Relaxed structures from a DFT study of NH3 adsorbed on Si-terminated CoSi2(111)

They can include metastable forms and reference structures, such as a clean host or a free molecule. Learned potentials proposed many of the starting structures, and made any amorphous part.

A slab (Co36H3NSi72), relaxed in rev-vdW-DF2 with the first 54 atoms held:
112
Lattice="11.3475 0 0 -5.6737 9.8272 0 0 0 25" pbc="T T F"
Si 0 2.184 6
Si 3.783 2.184 6
Si 7.565 2.184 6
Si -1.891 5.46 6
Si 1.891 5.46 6
Si 5.674 5.46 6
Si -3.782 8.735 6
Si 0 8.735 6
Si 3.783 8.735 6
Co 1.891 1.092 6.772
Co 5.674 1.092 6.772
Co 9.456 1.092 6.772
Co 0 4.368 6.772
Co 3.783 4.368 6.772
Co 7.565 4.368 6.772
Co -1.891 7.643 6.772
Co 1.891 7.643 6.772
Co 5.674 7.643 6.772
Si 0 0 7.544
Si 3.783 0 7.544
Si 7.565 0 7.544
Si -1.891 3.276 7.544
Si 1.891 3.276 7.544
Si 5.674 3.276 7.544
Si -3.783 6.552 7.544
Si 0 6.552 7.544
Si 3.783 6.552 7.544
Si 1.891 1.092 9.088
Si 5.674 1.092 9.088
Si 9.456 1.092 9.088
Si 0 4.368 9.088
Si 3.783 4.368 9.088
Si 7.565 4.368 9.088
Si -1.891 7.643 9.088
Si 1.891 7.643 9.088
Si 5.674 7.643 9.088
Co 0 0 9.861
Co 3.783 0 9.861
Co 7.565 0 9.861
Co -1.891 3.276 9.861
Co 1.891 3.276 9.861
Co 5.674 3.276 9.861
Co -3.783 6.552 9.861
Co 0 6.552 9.861
Co 3.783 6.552 9.861
Si 0 2.184 10.633
Si 3.783 2.184 10.633
Si 7.565 2.184 10.633
Si -1.891 5.46 10.633
Si 1.891 5.46 10.633
Si 5.674 5.46 10.633
Si -3.782 8.735 10.633
Si 0 8.735 10.633
Si 3.783 8.735 10.633
Si -1.857 3.257 12.193
Si 1.925 3.256 12.189
Si 5.706 3.258 12.192
Si -3.749 6.532 12.195
Si 0.034 6.531 12.193
Si 3.815 6.531 12.193
Si -5.64 9.809 12.193
Si -1.859 9.808 12.192
Si 1.923 9.809 12.184
Co 0.035 2.169 12.933
Co 3.809 2.169 12.932
Co 7.596 2.169 12.941
Co -1.861 5.442 12.946
Co 1.921 5.437 12.933
Co 5.703 5.443 12.945
Co -3.753 8.718 12.945
Co 0.028 8.716 12.941
Co 3.814 8.717 12.94
Si 1.916 1.079 13.714
Si 5.699 1.077 13.693
Si 9.481 1.077 13.694
Si 0.026 4.353 13.716
Si 3.806 4.352 13.714
Si 7.589 4.355 13.715
Si -1.868 7.629 13.715
Si 1.916 7.629 13.694
Si 5.699 7.628 13.715
Si 0.031 2.174 15.247
Si 3.8 2.174 15.247
Si 1.916 5.437 15.246
Si 7.589 2.179 15.261
Si -1.864 5.444 15.266
Si 5.697 5.444 15.264
Si -3.758 8.723 15.264
Si 0.016 8.717 15.261
Si 3.815 8.716 15.261
Co 1.914 1.08 16.02
Co 5.693 1.081 15.982
Co 9.481 1.081 15.984
Co 0.025 4.353 16.023
Co 3.804 4.354 16.02
Co 7.588 4.357 16.023
Co -1.871 7.629 16.023
Co 1.913 7.627 15.983
Co 5.698 7.629 16.023
Si 0.011 0 16.683
Si -1.87 3.255 16.684
Si 1.91 3.265 16.699
Si 5.687 3.256 16.685
Si -3.765 6.542 16.698
Si 0.028 6.543 16.684
Si 3.788 6.542 16.683
Si -1.868 9.825 16.685
Si 1.91 9.816 16.655
N 1.906 9.817 18.644
H 7.571 0.957 18.993
H 1.071 9.327 18.992
H 2.746 9.34 18.997

A slab (Co36H3NSi72), relaxed in rev-vdW-DF2 with the first 54 atoms held:
112
Lattice="11.3475 0 0 -5.6737 9.8272 0 0 0 25" pbc="T T F"
Si 0 2.184 6
Si 3.783 2.184 6
Si 7.565 2.184 6
Si -1.891 5.46 6
Si 1.891 5.46 6
Si 5.674 5.46 6
Si -3.782 8.735 6
Si 0 8.735 6
Si 3.783 8.735 6
Co 1.891 1.092 6.772
Co 5.674 1.092 6.772
Co 9.456 1.092 6.772
Co 0 4.368 6.772
Co 3.783 4.368 6.772
Co 7.565 4.368 6.772
Co -1.891 7.643 6.772
Co 1.891 7.643 6.772
Co 5.674 7.643 6.772
Si 0 0 7.544
Si 3.783 0 7.544
Si 7.565 0 7.544
Si -1.891 3.276 7.544
Si 1.891 3.276 7.544
Si 5.674 3.276 7.544
Si -3.783 6.552 7.544
Si 0 6.552 7.544
Si 3.783 6.552 7.544
Si 1.891 1.092 9.088
Si 5.674 1.092 9.088
Si 9.456 1.092 9.088
Si 0 4.368 9.088
Si 3.783 4.368 9.088
Si 7.565 4.368 9.088
Si -1.891 7.643 9.088
Si 1.891 7.643 9.088
Si 5.674 7.643 9.088
Co 0 0 9.861
Co 3.783 0 9.861
Co 7.565 0 9.861
Co -1.891 3.276 9.861
Co 1.891 3.276 9.861
Co 5.674 3.276 9.861
Co -3.783 6.552 9.861
Co 0 6.552 9.861
Co 3.783 6.552 9.861
Si 0 2.184 10.633
Si 3.783 2.184 10.633
Si 7.565 2.184 10.633
Si -1.891 5.46 10.633
Si 1.891 5.46 10.633
Si 5.674 5.46 10.633
Si -3.782 8.735 10.633
Si 0 8.735 10.633
Si 3.783 8.735 10.633
Si -1.859 3.257 12.192
Si 1.924 3.257 12.184
Si 5.708 3.258 12.193
Si -3.749 6.532 12.189
Si 0.033 6.533 12.192
Si 3.817 6.533 12.193
Si -5.64 9.806 12.193
Si -1.859 9.807 12.193
Si 1.925 9.808 12.195
Co 0.029 2.164 12.941
Co 3.815 2.165 12.94
Co 7.595 2.167 12.945
Co -1.865 5.444 12.932
Co 1.922 5.445 12.941
Co 5.709 5.445 12.933
Co -3.752 8.713 12.933
Co 0.03 8.718 12.945
Co 3.813 8.718 12.946
Si 1.917 1.078 13.695
Si 5.7 1.077 13.715
Si 9.48 1.077 13.715
Si 0.025 4.353 13.693
Si 3.808 4.353 13.694
Si 7.59 4.355 13.714
Si -1.867 7.628 13.715
Si 1.916 7.63 13.715
Si 5.7 7.628 13.716
Si -1.874 5.45 15.247
Si 5.706 5.45 15.247
Si -3.758 8.713 15.247
Si 0.016 2.166 15.261
Si 3.815 2.165 15.261
Si 7.59 2.171 15.264
Si 1.916 5.454 15.262
Si 0.023 8.72 15.264
Si 3.81 8.72 15.266
Co 1.914 1.077 15.985
Co 5.698 1.078 16.023
Co 9.477 1.077 16.023
Co 0.019 4.357 15.982
Co 3.808 4.356 15.983
Co 7.588 4.356 16.02
Co -1.87 7.63 16.02
Co 1.914 7.633 16.023
Co 5.699 7.629 16.023
Si -1.868 3.274 16.685
Si 1.91 3.266 16.655
Si 5.686 3.276 16.683
Si -3.764 6.541 16.7
Si 0.013 6.532 16.685
Si 3.804 6.531 16.684
Si -5.645 9.819 16.684
Si -1.885 9.818 16.684
Si 1.909 9.817 16.698
N 1.904 3.28 18.644
H 1.056 2.815 18.995
H 2.731 2.784 19.001
H 1.92 4.25 18.984
